Relaxed crystal structures

TiRu2P3 (R-3m), relaxed in r2SCAN+rVV10:
{"group": "R-3m", "cell": {"a": 3.605, "c": 23.364}, "sites": [["Ti", "3a", 0, 0, 0], ["Ru", "6c", 0, 0, 0.1235], ["P", "3b", 0, 0, 0.5], ["P", "6c", 0, 0, 0.2719]]}

TiRu2P3 (P212121), relaxed in r2SCAN+rVV10:
{"group": "P2_12_12_1", "cell": {"a": 5.475, "b": 9.954, "c": 6.118}, "sites": [["Ti", "4a", 0.0153, 0.5811, 0.438], ["Ru", "4a", 0.0158, 0.2657, 0.4359], ["Ru", "4a", 0, 0.9115, 0.4726], ["P", "4a", 0.1833, 0.2399, 0.8072], ["P", "4a", 0.1701, 0.5926, 0.819], ["P", "4a", 0.203, 0.9154, 0.8335]]}

TiRu2P3 (Pnma), relaxed in r2SCAN+rVV10:
{"group": "Pnma", "cell": {"a": 16.649, "b": 3.472, "c": 5.906}, "sites": [["Ti", "4c", 0.0017, 0.25, 0.2115], ["Ru", "4c", 0.3294, 0.25, 0.1991], ["Ru", "4c", 0.6647, 0.25, 0.2086], ["P", "4c", 0.0792, 0.25, 0.5968], ["P", "4c", 0.3902, 0.25, 0.5738], ["P", "4c", 0.7293, 0.25, 0.5834]]}

TiRu2P3 (C2/m), relaxed in r2SCAN+rVV10:
{"group": "C2/m", "cell": {"a": 19.14, "b": 3.442, "c": 5.487, "beta": 105.42}, "sites": [["Ti", "4i", 0.5816, 0, 0.0951], ["Ru", "4i", 0.1028, 0, 0.6188], ["Ru", "4i", 0.7422, 0, 0.2097], ["P", "4i", 0.0031, 0, 0.2364], ["P", "4i", 0.1776, 0, 0.337], ["P", "4i", 0.6675, 0, 0.8138]]}

TiRu2P3 (Pnma), no spin, relaxed in r2SCAN+rVV10:
{"group": "Pnma", "cell": {"a": 6.139, "b": 3.448, "c": 16.135}, "sites": [["Ti", "4c", 0.8357, 0.25, 0.8055], ["Ru", "4c", 0.2145, 0.75, 0.8426], ["Ru", "4c", 0.704, 0.25, 0.9854], ["P", "4c", 1.0594, 0.75, 0.7121], ["P", "4c", 0.9195, 0.75, 0.9345], ["P", "4c", 0.3931, 0.25, 0.9098]]}

TiRu2P3 (Pmn21), relaxed in r2SCAN+rVV10:
{"group": "Pmn2_1", "cell": {"a": 3.389, "b": 33.438, "c": 5.989}, "sites": [["Ti", "2a", 0, 0.3707, 0.255], ["Ti", "2a", 0, 0.4533, 0.5883], ["Ti", "2a", 0, 0.547, 0.5836], ["Ti", "2a", 0, 0.6296, 0.2434], ["Ru", "2a", 0, 0.0391, 0.2955], ["Ru", "2a", 0, 0.1202, 0.2107], ["Ru", "2a", 0, 0.2015, 0.2996], ["Ru", "2a", 0, 0.2829, 0.2016], ["Ru", "2a", 0, 0.9581, 0.2066], ["Ru", "2a", 0, 0.8772, 0.2993], ["Ru", "2a", 0, 0.796, 0.2116], ["Ru", "2a", 0, 0.7139, 0.2806], ["P", "2a", 0, 0.9897, 0.5761], ["P", "2a", 0, 0.0708, 0.9288], ["P", "2a", 0, 0.151, 0.5778], ["P", "2a", 0, 0.2302, 0.9289], ["P", "2a", 0, 0.3143, 0.5724], ["P", "2a", 0, 0.4105, 0.9165], ["P", "2a", 0, 0.4998, 0.2544], ["P", "2a", 0, 0.9087, 0.9287], ["P", "2a", 0, 0.8284, 0.5794], ["P", "2a", 0, 0.7492, 0.9249], ["P", "2a", 0, 0.6741, 0.5851], ["P", "2a", 0, 0.5878, 0.9189]]}

TiRu2P3 (P21/c), relaxed in r2SCAN+rVV10:
{"group": "P2_1/c", "cell": {"a": 6.443, "b": 6.136, "c": 8.517, "beta": 97.97}, "sites": [["Ti", "4e", 0.7403, 0.1943, 0.7576], ["Ru", "4e", 0.0644, 0.2018, 0.0788], ["Ru", "4e", 0.4393, 0.202, 0.4274], ["P", "4e", 0.9372, 0.5786, 0.1479], ["P", "4e", 0.2856, 0.5524, 0.4656], ["P", "4e", 0.6411, 0.5799, 0.8116]]}

TiRu2P3 (Pnma), no spin, relaxed in r2SCAN+rVV10:
{"group": "Pnma", "cell": {"a": 16.213, "b": 3.471, "c": 5.999}, "sites": [["Ru", "4c", -0.0017, 0.25, 0.2119], ["Ti", "4c", 0.3389, 0.25, 0.2131], ["Ru", "4c", 0.6705, 0.25, 0.1761], ["P", "4c", 0.0566, 0.25, 0.5755], ["P", "4c", 0.3957, 0.25, 0.5953], ["P", "4c", 0.7304, 0.25, 0.5576]]}

TiRu2P3 (Pnma), no spin, relaxed in r2SCAN+rVV10:
{"group": "Pnma", "cell": {"a": 16.271, "b": 3.405, "c": 6.054}, "sites": [["Ru", "4c", 0.0029, 0.25, 0.2032], ["Ru", "4c", 0.3335, 0.25, 0.1891], ["Ti", "4c", 0.6706, 0.25, 0.198], ["P", "4c", 0.0609, 0.25, 0.5805], ["P", "4c", 0.3995, 0.25, 0.5662], ["P", "4c", 0.7233, 0.25, 0.5786]]}

TiRu2P3 (P21/m), relaxed in r2SCAN+rVV10:
{"group": "P2_1/m", "cell": {"a": 8.087, "b": 3.474, "c": 12.338, "beta": 103.07}, "sites": [["Ti", "2e", 0.4518, 0.25, 0.7366], ["Ti", "2e", 0.0389, 0.25, 0.2728], ["Ru", "2e", 0.1304, 0.25, 0.0702], ["Ru", "2e", 0.8064, 0.25, 0.4004], ["Ru", "2e", 0.6953, 0.25, 0.6035], ["Ru", "2e", 0.3647, 0.25, 0.9297], ["P", "2e", 0.3268, 0.25, 0.2556], ["P", "2e", 0.9875, 0.25, 0.5829], ["P", "2e", 0.6567, 0.25, 0.9233], ["P", "2e", 0.3796, 0.25, 0.5336], ["P", "2e", 0.0481, 0.25, 0.8766], ["P", "2e", 0.7322, 0.25, 0.1957]]}

TiRu2P3 (Pnma), relaxed in r2SCAN+rVV10:
{"group": "Pnma", "cell": {"a": 16.213, "b": 3.47, "c": 6}, "sites": [["Ti", "4c", 0.1611, 0.25, 0.2131], ["Ru", "4c", 0.0016, 0.25, 0.2882], ["Ru", "4c", 0.3295, 0.25, 0.3239], ["P", "4c", 0.1042, 0.25, 0.595], ["P", "4c", 0.2696, 0.25, 0.9425], ["P", "4c", 0.4434, 0.25, 0.5755]]}

TiRu2P3 (Pmn21), no spin, relaxed in r2SCAN+rVV10:
{"group": "Pmn2_1", "cell": {"a": 3.374, "b": 33.822, "c": 5.98}, "sites": [["Ti", "2a", 0, 0.3661, 0.27], ["Ti", "2a", 0, 0.4555, 0.2542], ["Ti", "2a", 0, 0.5448, 0.2622], ["Ti", "2a", 0, 0.6341, 0.2474], ["Ru", "2a", 0, 0.0388, 0.3047], ["Ru", "2a", 0, 0.1191, 0.218], ["Ru", "2a", 0, 0.1994, 0.3075], ["Ru", "2a", 0, 0.2798, 0.2094], ["Ru", "2a", 0, 0.9585, 0.2161], ["Ru", "2a", 0, 0.8783, 0.3065], ["Ru", "2a", 0, 0.7977, 0.2199], ["Ru", "2a", 0, 0.7165, 0.2911], ["P", "2a", 0, 0.9898, 0.5842], ["P", "2a", 0, 0.0699, 0.9378], ["P", "2a", 0, 0.1495, 0.5852], ["P", "2a", 0, 0.2282, 0.9373], ["P", "2a", 0, 0.3119, 0.5802], ["P", "2a", 0, 0.409, 0.9264], ["P", "2a", 0, 0.4996, 0.5893], ["P", "2a", 0, 0.9097, 0.9375], ["P", "2a", 0, 0.83, 0.5867], ["P", "2a", 0, 0.7514, 0.9331], ["P", "2a", 0, 0.6766, 0.5962], ["P", "2a", 0, 0.5887, 0.9277]]}

TiRu2P3 (Pnma), relaxed in r2SCAN+rVV10:
{"group": "Pnma", "cell": {"a": 33.214, "b": 3.444, "c": 5.963}, "sites": [["Ti", "4c", 0.459, 0.25, 0.0935], ["Ti", "4c", 0.0419, 0.25, 0.0723], ["Ru", "4c", 0.2895, 0.25, 0.1325], ["Ru", "4c", 0.3713, 0.25, 0.0358], ["Ru", "4c", 0.2078, 0.25, 0.0444], ["Ru", "4c", 0.1254, 0.25, 0.1163], ["P", "4c", 0.2395, 0.25, 0.4143], ["P", "4c", 0.3187, 0.25, 0.7591], ["P", "4c", 0.4028, 0.25, 0.4085], ["P", "4c", 0.4978, 0.25, 0.748], ["P", "4c", 0.1606, 0.25, 0.7567], ["P", "4c", 0.0857, 0.25, 0.4248]]}

TiRu2P3 (Pmn21), relaxed in r2SCAN+rVV10:
{"group": "Pmn2_1", "cell": {"a": 3.537, "b": 16.13, "c": 6}, "sites": [["Ti", "2a", 0, 0.4042, 0.917], ["Ti", "2a", 0, 0.596, 0.947], ["Ru", "2a", 0, 0.0804, 0.3207], ["Ru", "2a", 0, 0.251, 0.2158], ["Ru", "2a", 0, 0.9125, 0.2319], ["Ru", "2a", 0, 0.7415, 0.2834], ["P", "2a", 0, 0.9799, 0.6043], ["P", "2a", 0, 0.1388, 0.9425], ["P", "2a", 0, 0.3043, 0.5856], ["P", "2a", 0, 0.498, 0.2678], ["P", "2a", 0, 0.8249, 0.9286], ["P", "2a", 0, 0.6691, 0.6048]]}

TiRu2P3 (Pnma), relaxed in r2SCAN+rVV10:
{"group": "Pnma", "cell": {"a": 5.404, "b": 3.519, "c": 18.028}, "sites": [["Ti", "4c", 0.0049, 0.25, 0.4035], ["Ru", "4c", 0.9908, 0.25, 0.0773], ["Ru", "4c", 0.0032, 0.25, 0.73], ["P", "4c", 0.1986, 0.25, 0.1986], ["P", "4c", 0.2294, 0.25, 0.5302], ["P", "4c", 0.1768, 0.25, 0.8543]]}

TiRu2P3 (Pnma), no spin, relaxed in r2SCAN+rVV10:
{"group": "Pnma", "cell": {"a": 5.403, "b": 3.519, "c": 18.03}, "sites": [["Ti", "4c", 0.0049, 0.25, 0.0965], ["Ru", "4c", 0.0032, 0.25, 0.77], ["Ru", "4c", 0.4909, 0.25, 0.0773], ["P", "4c", 0.1768, 0.25, 0.6457], ["P", "4c", 0.1986, 0.25, 0.3014], ["P", "4c", 0.2293, 0.25, 0.9698]]}

TiRu2P3 (P21/c), relaxed in r2SCAN+rVV10:
{"group": "P2_1/c", "cell": {"a": 8.72, "b": 5.556, "c": 6.963, "beta": 100.25}, "sites": [["Ti", "4e", 0.1567, 0.0091, 0.4346], ["Ru", "4e", 0.1748, 0.5041, 0.3458], ["Ru", "4e", 0.4757, 0.0035, 0.7083], ["P", "4e", 0.0642, 0.6857, 0.6174], ["P", "4e", 0.2749, 0.1822, 0.1689], ["P", "4e", 0.4039, 0.6985, 0.4815]]}

TiRu2P3 (P21/c), no spin, relaxed in r2SCAN+rVV10:
{"group": "P2_1/c", "cell": {"a": 9.116, "b": 5.523, "c": 6.859, "beta": 106.16}, "sites": [["Ti", "4e", 0.1514, 0.0143, 0.4532], ["Ru", "4e", 0.171, 0.5045, 0.3705], ["Ru", "4e", 0.4596, 0.0058, 0.7699], ["P", "4e", 0.0604, 0.6841, 0.6187], ["P", "4e", 0.2856, 0.1699, 0.2063], ["P", "4e", 0.3938, 0.7924, 0.4609]]}
